Relaxed structures: C2/m NbAs2(001) on I41/amd Mo2N(101)

6 cells of NbAs2(001) on 5 of Mo2N(101), with [110] along [11-1]; the film is strained by +3.1% and −3.0% in the plane and +0.2% along its normal. The learned potential PET-MAD placed the film on the substrate, for up to three pairs of terminations. DFT then relaxed up to 6 Å on each side of the interface, with the rest of the substrate held and the rest of the film rigid, and the same atoms of each slab alone.

The interface (48 As, 80 Mo, 40 N and 24 Nb atoms), relaxed in r2SCAN+rVV10:
192
Lattice="-2.1276 4.4924 0 -17.021 -8.9848 0 0 0 40.96" pbc="T T F"
N -14.901 -7.012 6.774
N -12.773 -2.519 6.774
N -8.518 -2.519 6.774
N -6.391 1.973 6.774
N -2.135 1.973 6.774
Mo -17.026 -7.013 6.999
Mo -14.898 -2.521 6.999
Mo -10.643 -2.521 6.999
Mo -6.388 -2.521 6.999
Mo -4.26 1.972 6.999
N -17.028 -8.851 7.649
N -14.9 -4.358 7.649
N -10.645 -4.358 7.649
N -8.517 0.134 7.649
N -4.262 0.134 7.649
Mo -17.025 -4.278 7.816
Mo -12.769 -4.278 7.816
Mo -8.514 -4.278 7.816
Mo -6.386 0.214 7.816
Mo -2.131 0.214 7.816
Mo -14.891 -6.101 8.649
Mo -12.763 -1.608 8.649
Mo -8.508 -1.608 8.649
Mo -4.253 -1.609 8.649
Mo -2.125 2.884 8.649
Mo -17.022 -7.703 9.525
Mo -14.895 -3.211 9.525
Mo -10.639 -3.211 9.525
Mo -6.384 -3.211 9.525
Mo -4.256 1.282 9.525
N -14.899 -5.039 10.547
N -10.644 -5.039 10.547
Mo -17.021 -4.885 10.454
Mo -12.766 -4.885 10.454
N -8.517 -0.547 10.547
N -4.261 -0.547 10.547
Mo -10.639 -0.392 10.454
Mo -6.383 -0.392 10.454
Mo -2.128 -0.392 10.454
N -2.134 3.945 10.547
N -17.025 -6.771 11.428
N -14.897 -2.279 11.428
N -10.642 -2.279 11.428
N -6.387 -2.279 11.428
N -4.259 2.214 11.428
Mo -14.893 -6.878 11.511
Mo -12.766 -2.386 11.511
Mo -8.511 -2.386 11.511
Mo -6.383 2.106 11.511
Mo -2.128 2.106 11.511
Mo -17.021 -8.621 12.448
Mo -14.893 -4.128 12.448
Mo -10.638 -4.128 12.448
Mo -8.511 0.364 12.448
Mo -4.255 0.364 12.448
Mo -17.021 -5.675 13.279
Mo -12.766 -5.675 13.279
Mo -10.638 -1.183 13.279
Mo -6.383 -1.183 13.279
Mo -4.255 3.31 13.279
Mo -14.893 -7.417 14.216
Mo -12.766 -2.925 14.216
Mo -8.511 -2.925 14.216
Mo -6.383 1.567 14.216
Mo -2.128 1.567 14.216
N -17.021 -7.515 14.269
N -14.893 -3.023 14.269
N -10.638 -3.023 14.269
N -6.383 -3.023 14.269
N -4.255 1.47 14.269
N -17.021 -4.765 15.206
N -12.766 -4.765 15.206
N -10.638 -0.273 15.206
N -6.383 -0.273 15.206
N -2.128 -0.273 15.206
Mo -14.893 -4.863 15.258
Mo -10.638 -4.863 15.258
Mo -8.511 -0.371 15.258
Mo -4.255 -0.371 15.258
Mo -2.128 4.122 15.258
Mo -17.035 -6.63 16.181
Mo -12.729 -6.608 16.218
Mo -10.633 -2.127 16.173
Mo -6.378 -2.138 16.164
Mo -4.287 2.363 16.195
Mo -17.014 -3.676 17.027
Mo -8.494 -3.683 17.003
Mo -6.396 0.841 17.004
Mo -12.753 -3.646 17.067
Mo -2.136 0.764 17.087
N -17.018 -5.602 17.931
Mo -10.635 -5.375 17.939
Mo -14.871 -5.305 17.88
Mo -8.486 -0.901 17.869
Mo -2.15 3.622 17.878
N -2.127 -1.103 18.025
N -10.628 -1.027 17.983
N -6.395 -0.969 18.008
Mo -4.295 -0.92 17.983
N -12.761 -5.467 18.08
Mo -6.383 -2.862 18.904
N -8.492 -2.698 18.901
Mo -17.073 -7.401 19.045
N -14.919 -7.053 18.981
Mo -14.88 -2.872 19.005
Mo -10.623 -2.855 19.001
N -6.384 1.732 18.987
N -2.145 1.892 19.016
N -12.731 -2.645 19.05
Mo -4.296 1.622 19.101
Mo -17.043 -4.507 19.584
Mo -10.493 -0.121 19.791
Mo -2.291 -0.045 19.758
Mo -6.406 -0.184 19.93
Mo -12.909 -4.512 19.975
Mo -14.884 -5.984 20.697
Mo -8.53 -1.812 20.753
Mo -2.029 3.132 20.77
Mo -4.404 -2.067 20.935
Mo -12.031 -2.224 21.302
As -8.534 0.727 21.329
As -10.123 -3.965 21.433
As -4.404 0.454 21.426
As -0.77 0.958 21.497
As -14.597 -2.173 21.574
As -16.753 -4.738 21.997
Nb -6.841 -0.167 23.096
Nb -11.865 -4.67 23.236
Nb -4.275 2.164 23.316
Nb -14.248 -7.006 23.417
Nb -9.351 -2.384 23.373
Nb -18.866 -4.711 23.52
As -4.823 -2.073 23.757
As -11.993 -2.061 23.898
As -14.433 -4.337 23.977
As -9.54 0.201 23.959
As -2.395 0.239 23.976
As -16.904 -6.607 24.085
As -7.634 -1.669 25.298
As -5.185 0.519 25.252
As -12.614 -6.218 25.4
As -10.159 -3.983 25.364
As -17.227 -3.966 25.535
As -2.732 2.768 25.481
Nb -3.246 -1.383 25.949
Nb -7.816 0.906 25.925
Nb -15.272 -5.846 26.038
Nb -12.787 -3.628 25.997
Nb -10.322 -1.363 26.014
Nb -0.776 0.88 26.064
As -17.13 -6.357 27.893
As -14.647 -4.111 27.893
As -12.165 -1.865 27.893
As -5.073 -1.865 27.893
As -9.683 0.381 27.893
As -2.591 0.381 27.893
As -14.249 -6.893 28.26
As -18.859 -4.647 28.26
As -11.767 -4.647 28.26
As -9.285 -2.4 28.26
As -6.803 -0.154 28.26
As -4.32 2.092 28.26
Nb -16.084 -7.391 30.138
Nb -13.602 -5.144 30.138
Nb -11.12 -2.898 30.138
Nb -8.637 -0.652 30.138
Nb -1.545 -0.652 30.138
Nb -6.155 1.594 30.138
As -16.268 -4.775 30.717
As -9.176 -4.775 30.717
As -13.786 -2.529 30.717
As -6.694 -2.529 30.717
As -4.212 -0.283 30.717
As -1.729 1.964 30.717
As -17.009 -8.859 32.295
As -14.526 -6.613 32.295
As -12.044 -4.367 32.295
As -9.562 -2.121 32.295
As -7.08 0.126 32.295
As -4.598 2.372 32.295
Nb -17.173 -6.232 32.803
Nb -14.691 -3.986 32.803
Nb -7.599 -3.986 32.803
Nb -12.208 -1.739 32.803
Nb -5.116 -1.739 32.803
Nb -2.634 0.507 32.803
As -12.268 -6.256 34.253
As -16.878 -4.009 34.253
As -9.786 -4.01 34.253
As -7.303 -1.763 34.253
As -4.821 0.483 34.253
As -2.339 2.729 34.253

The strained slab of C2/m NbAs2(001) alone (48 As and 24 Nb atoms), relaxed in r2SCAN+rVV10:
72
Lattice="-2.1276 4.4924 0 -17.021 -8.9848 0 0 0 25.92" pbc="T T F"
As -17.257 -4.061 6.656
As -7.683 -1.813 6.655
As -13.713 -4.923 6.851
As -6.266 1.818 6.851
As -9.805 -4.704 7.017
As -2.358 2.033 7.017
Nb -14.559 -6.845 8.342
Nb -7.113 -0.105 8.342
Nb -18.964 -4.629 8.419
Nb -9.39 -2.382 8.419
Nb -11.865 -4.601 8.535
Nb -4.418 2.137 8.536
As -11.987 -1.984 8.908
As -2.412 0.262 8.908
As -14.725 -4.096 9.036
As -5.152 -1.85 9.036
As -17.088 -6.479 9.052
As -9.642 0.261 9.052
As -12.808 -6.068 10.502
As -17.404 -3.864 10.489
As -7.831 -1.618 10.489
As -5.362 0.671 10.503
As -10.29 -3.793 10.582
As -2.844 2.946 10.582
Nb -15.43 -5.748 11.076
Nb -12.987 -3.45 11.082
Nb -10.478 -1.22 11.106
Nb -3.413 -1.203 11.082
Nb -7.983 0.991 11.076
Nb -0.903 1.026 11.106
As -17.296 -6.218 12.975
As -14.813 -3.972 12.975
As -7.721 -3.972 12.975
As -12.331 -1.726 12.975
As -5.239 -1.726 12.975
As -2.757 0.52 12.975
As -14.415 -6.754 13.342
As -19.025 -4.508 13.342
As -11.933 -4.508 13.342
As -9.451 -2.261 13.342
As -6.969 -0.015 13.342
As -4.486 2.231 13.342
Nb -16.25 -7.252 15.22
Nb -13.768 -5.005 15.22
Nb -11.286 -2.759 15.22
Nb -8.803 -0.513 15.22
Nb -1.711 -0.513 15.22
Nb -6.321 1.733 15.22
As -16.434 -4.636 15.799
As -9.342 -4.636 15.799
As -13.952 -2.39 15.799
As -6.86 -2.39 15.799
As -4.378 -0.144 15.799
As -1.895 2.103 15.799
As -14.692 -6.474 17.377
As -12.21 -4.228 17.377
As -9.728 -1.982 17.377
As -7.246 0.265 17.377
As -0.154 0.265 17.377
As -4.764 2.511 17.377
Nb -17.339 -6.093 17.885
Nb -14.857 -3.847 17.885
Nb -7.765 -3.847 17.885
Nb -12.374 -1.6 17.885
Nb -5.282 -1.6 17.885
Nb -2.8 0.646 17.885
As -12.434 -6.117 19.335
As -17.044 -3.87 19.335
As -9.952 -3.87 19.335
As -7.47 -1.624 19.335
As -4.987 0.622 19.335
As -2.505 2.868 19.335

The interface (48 As, 80 Mo, 40 N and 24 Nb atoms), relaxed in r2SCAN+rVV10:
192
Lattice="-2.1276 4.4924 0 -17.021 -8.9848 0 0 0 40.32" pbc="T T F"
N -14.901 -7.012 6.547
N -12.773 -2.519 6.547
N -8.518 -2.519 6.547
N -6.391 1.973 6.547
N -2.135 1.973 6.547
Mo -17.026 -7.013 6.772
Mo -14.898 -2.521 6.772
Mo -10.643 -2.521 6.772
Mo -6.388 -2.521 6.772
Mo -4.26 1.972 6.772
N -17.028 -8.851 7.423
N -14.9 -4.358 7.423
N -10.645 -4.358 7.423
N -8.517 0.134 7.423
N -4.262 0.134 7.423
Mo -17.025 -4.278 7.589
Mo -12.769 -4.278 7.589
Mo -8.514 -4.278 7.589
Mo -6.386 0.214 7.589
Mo -2.131 0.214 7.589
Mo -14.891 -6.101 8.423
Mo -12.763 -1.608 8.423
Mo -8.508 -1.608 8.423
Mo -4.253 -1.609 8.423
Mo -2.125 2.884 8.423
Mo -17.022 -7.703 9.298
Mo -14.895 -3.211 9.298
Mo -10.639 -3.211 9.298
Mo -6.384 -3.211 9.298
Mo -4.256 1.282 9.298
Mo -17.021 -4.885 10.227
Mo -12.766 -4.885 10.227
Mo -10.639 -0.392 10.227
Mo -6.383 -0.392 10.227
Mo -2.128 -0.392 10.227
N -14.899 -5.039 10.321
N -10.644 -5.039 10.321
N -8.517 -0.547 10.321
N -4.261 -0.547 10.321
N -2.134 3.945 10.321
N -17.025 -6.771 11.202
N -14.897 -2.279 11.202
N -10.642 -2.279 11.202
N -6.387 -2.279 11.202
N -4.259 2.214 11.202
Mo -14.893 -6.878 11.284
Mo -12.766 -2.386 11.284
Mo -8.511 -2.386 11.284
Mo -6.383 2.106 11.284
Mo -2.128 2.106 11.284
Mo -17.021 -8.621 12.221
Mo -14.893 -4.128 12.221
Mo -10.638 -4.128 12.221
Mo -8.511 0.364 12.221
Mo -4.255 0.364 12.221
Mo -17.021 -5.675 13.053
Mo -12.766 -5.675 13.053
Mo -10.638 -1.183 13.053
Mo -6.383 -1.183 13.053
Mo -4.255 3.31 13.053
N -17.021 -7.515 14.042
Mo -14.893 -7.417 13.99
N -14.893 -3.023 14.042
N -10.638 -3.023 14.042
N -6.383 -3.023 14.042
Mo -12.766 -2.925 13.99
Mo -8.511 -2.925 13.99
N -4.255 1.47 14.042
Mo -6.383 1.567 13.99
Mo -2.128 1.567 13.99
Mo -14.893 -4.863 15.032
Mo -10.638 -4.863 15.032
N -17.021 -4.765 14.979
N -12.766 -4.765 14.979
Mo -8.511 -0.371 15.032
Mo -4.255 -0.371 15.032
N -10.638 -0.273 14.979
N -6.383 -0.273 14.979
N -2.128 -0.273 14.979
Mo -2.128 4.122 15.032
Mo -10.673 -2.121 15.917
Mo -17.014 -6.622 16.006
Mo -12.784 -6.618 15.984
Mo -6.348 -2.121 16
Mo -4.255 2.375 15.958
Mo -16.978 -3.771 16.849
Mo -12.775 -3.74 16.811
Mo -8.53 -3.622 16.753
Mo -6.368 0.848 16.786
Mo -2.166 0.8 16.796
Mo -10.656 -5.386 17.612
Mo -8.524 -0.787 17.641
N -10.657 -0.985 17.666
Mo -4.245 -0.888 17.718
Mo -2.127 3.575 17.667
Mo -14.875 -5.438 17.755
N -6.383 -0.981 17.831
N -2.122 -1.008 17.827
N -17.009 -5.671 17.854
N -12.771 -5.559 17.877
Mo -10.695 -2.836 18.611
N -12.798 -2.68 18.73
N -8.508 -2.568 18.654
N -6.37 1.761 18.707
N -14.907 -7.297 18.76
Mo -4.234 1.593 18.767
N -2.096 1.801 18.751
Mo -14.912 -2.916 18.878
Mo -6.368 -2.859 18.851
Mo -16.994 -7.464 19.025
Mo -8.529 -4.426 19.49
Mo -16.959 -4.732 19.672
Mo -12.847 -4.538 19.738
Mo -6.375 -0.12 19.728
Mo -2.157 -0.043 19.699
Mo -12.7 -1.509 20.389
Mo -8.567 -1.474 20.359
Mo -2.257 2.905 20.447
Mo -4.101 -1.887 20.524
Mo -14.862 -6.541 20.681
As -10.768 -3.448 21.052
Nb -3.976 0.743 21.781
Nb -15.29 -4.185 22.041
As -18.012 -4.083 21.984
As -12.827 -5.668 22.051
Nb -8.552 -4.071 22.12
Nb -6.316 -1.709 22.078
Nb -17.448 -6.63 22.209
As -4.173 3.346 22.186
As -6.509 0.905 22.46
Nb -12.701 -2.672 22.629
As -8.932 -1.438 22.777
As -2.198 1.419 23.942
As -4.646 -0.834 24.023
As -16.646 -5.285 24.243
As -7.135 -3.15 24.219
As -11.828 -0.856 24.189
As -14.402 -3.183 24.397
Nb -2.356 4.044 24.488
Nb -14.852 -7.187 24.584
Nb -4.823 1.73 24.56
Nb -12.371 -5.011 24.669
Nb -9.893 -2.803 24.716
Nb -7.298 -0.51 24.676
As -2.025 -0.996 26.442
As -16.616 -7.787 26.464
As -14.149 -5.536 26.516
As -9.184 -1.042 26.526
As -6.64 1.273 26.505
As -11.705 -3.282 26.553
As -18.385 -6.028 26.886
As -15.903 -3.782 26.886
As -8.811 -3.782 26.886
As -13.421 -1.535 26.886
As -6.329 -1.535 26.886
As -3.846 0.711 26.886
Nb -13.133 -6.544 28.77
Nb -17.743 -4.298 28.77
Nb -10.651 -4.298 28.77
Nb -8.169 -2.051 28.77
Nb -5.686 0.195 28.77
Nb -3.204 2.441 28.77
As -15.798 -6.176 29.329
As -13.316 -3.929 29.329
As -10.833 -1.683 29.329
As -3.741 -1.683 29.329
As -8.351 0.563 29.329
As -1.259 0.563 29.329
As -11.563 -5.767 30.898
As -16.173 -3.521 30.898
As -9.081 -3.521 30.898
As -6.598 -1.274 30.898
As -4.116 0.972 30.898
As -1.634 3.218 30.898
Nb -16.704 -7.656 31.404
Nb -14.222 -5.41 31.404
Nb -11.739 -3.164 31.404
Nb -9.257 -0.918 31.404
Nb -2.165 -0.918 31.404
Nb -6.775 1.329 31.404
As -15.993 -5.949 33.444
As -13.511 -3.703 33.444
As -11.028 -1.456 33.444
As -3.936 -1.456 33.444
As -8.546 0.79 33.444
As -1.454 0.79 33.444
As -16.073 -8.342 33.878
As -13.59 -6.095 33.878
As -11.108 -3.849 33.878
As -8.626 -1.603 33.878
As -6.144 0.643 33.878
As -3.661 2.889 33.878

The strained slab of C2/m NbAs2(001) alone (48 As and 24 Nb atoms), relaxed in r2SCAN+rVV10:
72
Lattice="-2.1276 4.4924 0 -17.021 -8.9848 0 0 0 25.6" pbc="T T F"
As -13.252 -6.257 6.983
As -17.862 -4.011 6.983
As -10.77 -4.011 6.983
As -8.288 -1.765 6.983
As -5.806 0.482 6.983
As -3.323 2.728 6.983
Nb -17.607 -6.715 7.345
Nb -15.124 -4.469 7.345
Nb -12.642 -2.223 7.345
Nb -5.55 -2.223 7.345
Nb -10.16 0.023 7.345
Nb -3.068 0.024 7.345
As -16.662 -5.278 9.196
As -14.18 -3.032 9.196
As -7.087 -3.032 9.196
As -11.697 -0.786 9.196
As -4.605 -0.786 9.196
As -2.123 1.46 9.196
Nb -14.774 -7.103 9.312
Nb -12.292 -4.857 9.312
Nb -9.81 -2.611 9.312
Nb -7.328 -0.364 9.312
Nb -4.845 1.882 9.312
Nb -2.363 4.128 9.312
As -16.529 -7.68 11.261
As -14.047 -5.433 11.261
As -11.565 -3.187 11.261
As -9.082 -0.941 11.261
As -1.99 -0.941 11.261
As -6.6 1.305 11.261
As -18.322 -5.934 11.654
As -15.839 -3.688 11.654
As -8.747 -3.688 11.654
As -13.357 -1.442 11.654
As -6.265 -1.442 11.654
As -3.783 0.805 11.654
Nb -13.07 -6.45 13.538
Nb -17.68 -4.204 13.538
Nb -10.588 -4.204 13.538
Nb -8.105 -1.958 13.538
Nb -5.623 0.289 13.538
Nb -3.141 2.535 13.538
As -15.735 -6.082 14.097
As -13.252 -3.836 14.097
As -10.77 -1.59 14.097
As -3.678 -1.589 14.097
As -8.288 0.657 14.097
As -1.196 0.657 14.097
As -11.499 -5.673 15.666
As -16.109 -3.427 15.666
As -9.017 -3.427 15.666
As -6.535 -1.181 15.666
As -4.053 1.066 15.666
As -1.571 3.312 15.666
Nb -16.64 -7.562 16.172
Nb -14.158 -5.316 16.172
Nb -11.676 -3.07 16.172
Nb -9.194 -0.824 16.172
Nb -2.102 -0.824 16.172
Nb -6.712 1.422 16.172
As -15.929 -5.855 18.213
As -13.447 -3.609 18.213
As -10.965 -1.363 18.213
As -3.873 -1.363 18.213
As -8.483 0.884 18.213
As -1.391 0.884 18.213
As -16.009 -8.248 18.646
As -13.527 -6.002 18.646
As -11.045 -3.755 18.646
As -8.562 -1.509 18.646
As -6.08 0.737 18.646
As -3.598 2.983 18.646

The interface (48 As, 80 Mo, 40 N and 24 Nb atoms), relaxed in r2SCAN+rVV10:
192
Lattice="-2.1276 4.4924 0 -17.021 -8.9848 0 0 0 40.32" pbc="T T F"
N -14.901 -7.012 6.693
N -12.773 -2.519 6.693
N -8.518 -2.519 6.693
N -6.391 1.973 6.693
N -2.135 1.973 6.693
Mo -17.026 -7.013 6.918
Mo -14.898 -2.521 6.918
Mo -10.643 -2.521 6.918
Mo -6.388 -2.521 6.918
Mo -4.26 1.972 6.918
N -17.028 -8.851 7.568
N -14.9 -4.358 7.568
N -10.645 -4.358 7.568
N -8.517 0.134 7.568
N -4.262 0.134 7.568
Mo -17.025 -4.278 7.735
Mo -12.769 -4.278 7.735
Mo -8.514 -4.278 7.735
Mo -6.386 0.214 7.735
Mo -2.131 0.214 7.735
Mo -14.891 -6.101 8.568
Mo -12.763 -1.608 8.568
Mo -8.508 -1.608 8.568
Mo -4.253 -1.609 8.568
Mo -2.125 2.884 8.568
Mo -17.022 -7.703 9.444
Mo -14.895 -3.211 9.444
Mo -10.639 -3.211 9.444
Mo -6.384 -3.211 9.444
Mo -4.256 1.282 9.444
Mo -17.021 -4.885 10.373
Mo -12.766 -4.885 10.373
Mo -10.639 -0.392 10.373
Mo -6.383 -0.392 10.373
Mo -2.128 -0.392 10.373
N -14.899 -5.039 10.466
N -10.644 -5.039 10.466
N -8.517 -0.547 10.466
N -4.261 -0.547 10.466
N -2.134 3.945 10.466
N -17.025 -6.771 11.347
N -14.897 -2.279 11.347
N -10.642 -2.279 11.347
N -6.387 -2.279 11.347
N -4.259 2.214 11.347
Mo -14.893 -6.878 11.43
Mo -12.766 -2.386 11.43
Mo -8.511 -2.386 11.43
Mo -6.383 2.106 11.43
Mo -2.128 2.106 11.43
Mo -17.021 -8.621 12.367
Mo -14.893 -4.128 12.367
Mo -10.638 -4.128 12.367
Mo -8.511 0.364 12.367
Mo -4.255 0.364 12.367
Mo -17.021 -5.675 13.198
Mo -12.766 -5.675 13.198
Mo -10.638 -1.183 13.198
Mo -6.383 -1.183 13.198
Mo -4.255 3.31 13.198
Mo -14.893 -7.417 14.135
Mo -12.766 -2.925 14.135
Mo -8.511 -2.925 14.135
Mo -6.383 1.567 14.135
Mo -2.128 1.567 14.135
N -17.021 -7.515 14.188
N -14.893 -3.023 14.188
N -10.638 -3.023 14.188
N -6.383 -3.023 14.188
N -4.255 1.47 14.188
N -17.021 -4.765 15.125
N -12.766 -4.765 15.125
N -10.638 -0.273 15.125
N -6.383 -0.273 15.125
N -2.128 -0.273 15.125
Mo -14.893 -4.863 15.178
Mo -10.638 -4.863 15.178
Mo -8.511 -0.371 15.178
Mo -4.255 -0.371 15.178
Mo -2.128 4.122 15.178
Mo -17.052 -6.596 16.102
Mo -12.775 -6.616 16.11
Mo -10.615 -2.127 16.084
Mo -6.362 -2.117 16.091
Mo -4.277 2.372 16.117
Mo -12.76 -3.663 16.89
Mo -8.508 -3.661 16.878
Mo -17.034 -3.616 16.921
Mo -6.423 0.827 16.916
Mo -2.119 0.818 16.942
Mo -10.615 -5.378 17.775
Mo -14.894 -5.311 17.83
N -12.737 -5.465 17.93
N -17.006 -5.391 17.939
Mo -4.269 -1.011 17.872
Mo -8.496 -0.95 17.887
N -10.623 -0.956 17.951
N -2.12 -1.002 17.951
N -6.376 -0.93 17.992
Mo -2.129 3.591 17.981
Mo -10.637 -2.904 18.742
Mo -17.082 -7.264 18.794
N -14.901 -7.134 18.817
N -8.517 -2.855 18.795
Mo -6.396 -2.832 18.821
Mo -14.885 -2.861 18.87
N -12.761 -2.638 18.851
N -2.183 1.71 18.914
N -6.437 1.686 18.973
Mo -4.33 1.665 18.955
Mo -12.717 -4.49 19.753
Mo -17.066 -4.429 19.857
Mo -10.564 -0.17 19.878
Mo -6.403 -0.174 19.923
Mo -2.203 -0.197 19.892
Mo -14.642 -6.044 20.569
Mo -8.623 -1.93 20.57
Mo -12.68 -1.604 20.599
Mo -4.35 -1.752 20.735
Mo -2.297 2.486 20.811
As -17.093 -8.472 21.05
As -4.225 0.736 21.454
As -12.547 -5.637 22.025
As -9.585 -3.884 22.064
As -16.719 -3.506 22.234
As -6.853 -1.405 22.179
As -2.155 -1.125 22.322
As -12.4 -3.054 22.579
As -9.809 -0.826 22.581
As -7.295 1.318 22.582
As -15.065 -5.043 22.839
As -17.797 -7.154 22.942
Nb -10.492 -2.646 24.373
Nb -7.969 -0.323 24.412
Nb -5.465 1.9 24.353
Nb -15.613 -6.987 24.462
Nb -13.067 -4.736 24.471
Nb -0.962 -0.31 24.47
As -10.353 -5.198 25.025
As -7.834 -2.933 25.042
As -5.303 -0.671 25.028
As -17.497 -5.107 25.07
As -14.993 -2.85 25.063
As -2.888 1.549 25.055
As -9.684 -1.028 26.442
As -17.155 -7.747 26.546
As -14.658 -5.502 26.547
As -12.144 -3.249 26.5
As -2.613 -1.029 26.457
As -7.17 1.234 26.458
Nb -11.994 -5.86 27.102
Nb -16.604 -3.614 27.102
Nb -9.512 -3.614 27.102
Nb -7.03 -1.367 27.102
Nb -4.548 0.879 27.102
Nb -2.065 3.125 27.102
As -17.243 -5.345 28.987
As -10.151 -5.345 28.987
As -14.761 -3.099 28.987
As -7.669 -3.099 28.987
As -5.186 -0.853 28.987
As -2.704 1.393 28.987
As -15.482 -7.086 29.372
As -12.999 -4.84 29.372
As -10.517 -2.594 29.372
As -8.035 -0.348 29.372
As -0.943 -0.348 29.372
As -5.553 1.898 29.372
Nb -13.691 -6.535 31.317
Nb -18.301 -4.288 31.317
Nb -11.209 -4.288 31.317
Nb -8.727 -2.042 31.317
Nb -6.245 0.204 31.317
Nb -3.763 2.45 31.317
As -15.581 -4.709 31.469
As -13.099 -2.462 31.469
As -6.007 -2.462 31.469
As -10.617 -0.216 31.469
As -3.525 -0.216 31.469
As -1.043 2.03 31.469
Nb -16.657 -6.028 33.36
Nb -14.175 -3.781 33.36
Nb -11.693 -1.535 33.36
Nb -4.601 -1.535 33.36
Nb -9.211 0.711 33.36
Nb -2.119 0.711 33.36
As -12.287 -5.564 33.684
As -16.896 -3.318 33.684
As -9.804 -3.318 33.684
As -7.322 -1.071 33.684
As -4.84 1.175 33.684
As -2.358 3.421 33.684

The strained slab of C2/m NbAs2(001) alone (48 As and 24 Nb atoms), relaxed in r2SCAN+rVV10:
72
Lattice="-2.1276 4.4924 0 -17.021 -8.9848 0 0 0 25.6" pbc="T T F"
As -14.939 -7.744 6.947
As -12.457 -5.498 6.947
As -9.974 -3.251 6.947
As -7.493 -1.007 6.947
As -5.011 1.239 6.946
As -2.528 3.487 6.946
As -17.341 -7.593 7.481
As -14.859 -5.347 7.481
As -12.377 -3.101 7.481
As -9.895 -0.855 7.481
As -2.803 -0.855 7.481
As -7.413 1.391 7.481
Nb -15.499 -7.127 9.422
Nb -13.017 -4.881 9.422
Nb -10.535 -2.635 9.422
Nb -8.053 -0.389 9.422
Nb -0.961 -0.389 9.422
Nb -5.571 1.857 9.422
As -17.44 -5.245 9.978
As -10.348 -5.245 9.978
As -14.957 -2.999 9.978
As -7.865 -2.999 9.977
As -5.383 -0.753 9.978
As -2.901 1.493 9.978
As -17.122 -7.848 11.499
As -14.64 -5.602 11.499
As -12.158 -3.356 11.499
As -9.675 -1.11 11.499
As -2.583 -1.11 11.498
As -7.193 1.136 11.499
Nb -11.988 -5.96 12.061
Nb -16.598 -3.714 12.061
Nb -9.506 -3.714 12.061
Nb -7.023 -1.468 12.061
Nb -4.541 0.779 12.061
Nb -2.059 3.025 12.061
As -17.237 -5.445 13.946
As -14.754 -3.199 13.946
As -7.662 -3.199 13.946
As -12.272 -0.953 13.946
As -5.18 -0.953 13.946
As -2.698 1.293 13.946
As -15.475 -7.186 14.33
As -12.993 -4.94 14.33
As -10.511 -2.694 14.33
As -8.029 -0.448 14.33
As -0.937 -0.448 14.33
As -5.546 1.798 14.33
Nb -13.685 -6.635 16.275
Nb -18.295 -4.388 16.275
Nb -11.203 -4.388 16.275
Nb -8.721 -2.142 16.275
Nb -6.238 0.104 16.275
Nb -3.756 2.35 16.275
As -15.575 -4.809 16.427
As -13.093 -2.563 16.427
As -6.001 -2.563 16.427
As -10.611 -0.316 16.427
As -3.518 -0.316 16.427
As -1.036 1.93 16.427
Nb -16.651 -6.128 18.319
Nb -14.169 -3.881 18.319
Nb -11.687 -1.635 18.319
Nb -4.594 -1.635 18.319
Nb -9.204 0.611 18.319
Nb -2.112 0.611 18.319
As -12.28 -5.664 18.643
As -16.89 -3.418 18.643
As -9.798 -3.418 18.643
As -7.316 -1.172 18.643
As -4.833 1.075 18.643
As -2.351 3.321 18.643
